Relaxed crystal structures

Sr3Al2O6 (Pa-3), relaxed in r2SCAN+rVV10:
{"group": "Pa-3", "cell": {"a": 15.789}, "sites": [["Sr", "4a", 0, 0, 0], ["Sr", "4b", 0.5, 0.5, 0.5], ["Sr", "8c", 0.2523, 0.2523, 0.2523], ["Sr", "8c", 0.376, 0.376, 0.376], ["Sr", "24d", 0.135, 0.3739, 0.1313], ["Sr", "24d", 0.38, 0.3859, 0.1254], ["Al", "24d", 0.2519, 0.0153, 0.0199], ["Al", "24d", 0.2393, 0.2343, 0.0039], ["O", "24d", 0.2633, 0.125, 0.0028], ["O", "24d", 0.4926, 0.1297, 0.2442], ["O", "24d", 0.2705, 0.2776, 0.1002], ["O", "24d", 0.2348, 0.4053, 0.2802], ["O", "24d", 0.3469, 0.9731, 0.9799], ["O", "24d", 0.1538, 0.9828, 0.9825]]}

Ba4Ti3O10 (Fmm2), relaxed in r2SCAN+rVV10:
{"group": "Fmm2", "cell": {"a": 5.668, "b": 29.112, "c": 5.682}, "sites": [["Ba", "8c", 0, 0.0678, 0], ["Ba", "8c", 0, 0.2018, 0.0014], ["Ti", "4a", 0, 0, 0.487], ["Ti", "8c", 0, 0.1375, 0.4898], ["O", "8c", 0, 0.0681, 0.5127], ["O", "8c", 0, 0.2038, 0.5118], ["O", "8d", 0.2454, 0, 0.2657], ["O", "16e", 0.2461, 0.137, 0.2634]]}

Ba4Ti3O10 (I4/mmm), relaxed in r2SCAN+rVV10:
{"group": "I4/mmm", "cell": {"a": 3.989, "c": 29.214}, "sites": [["Ba", "4e", 0, 0, 0.4324], ["Ba", "4e", 0, 0, 0.2983], ["Ti", "2a", 0, 0, 0], ["Ti", "4e", 0, 0, 0.1375], ["O", "4e", 0, 0, 0.068], ["O", "4e", 0, 0, 0.2037], ["O", "4c", 0, 0.5, 0], ["O", "8g", 0, 0.5, 0.137]]}
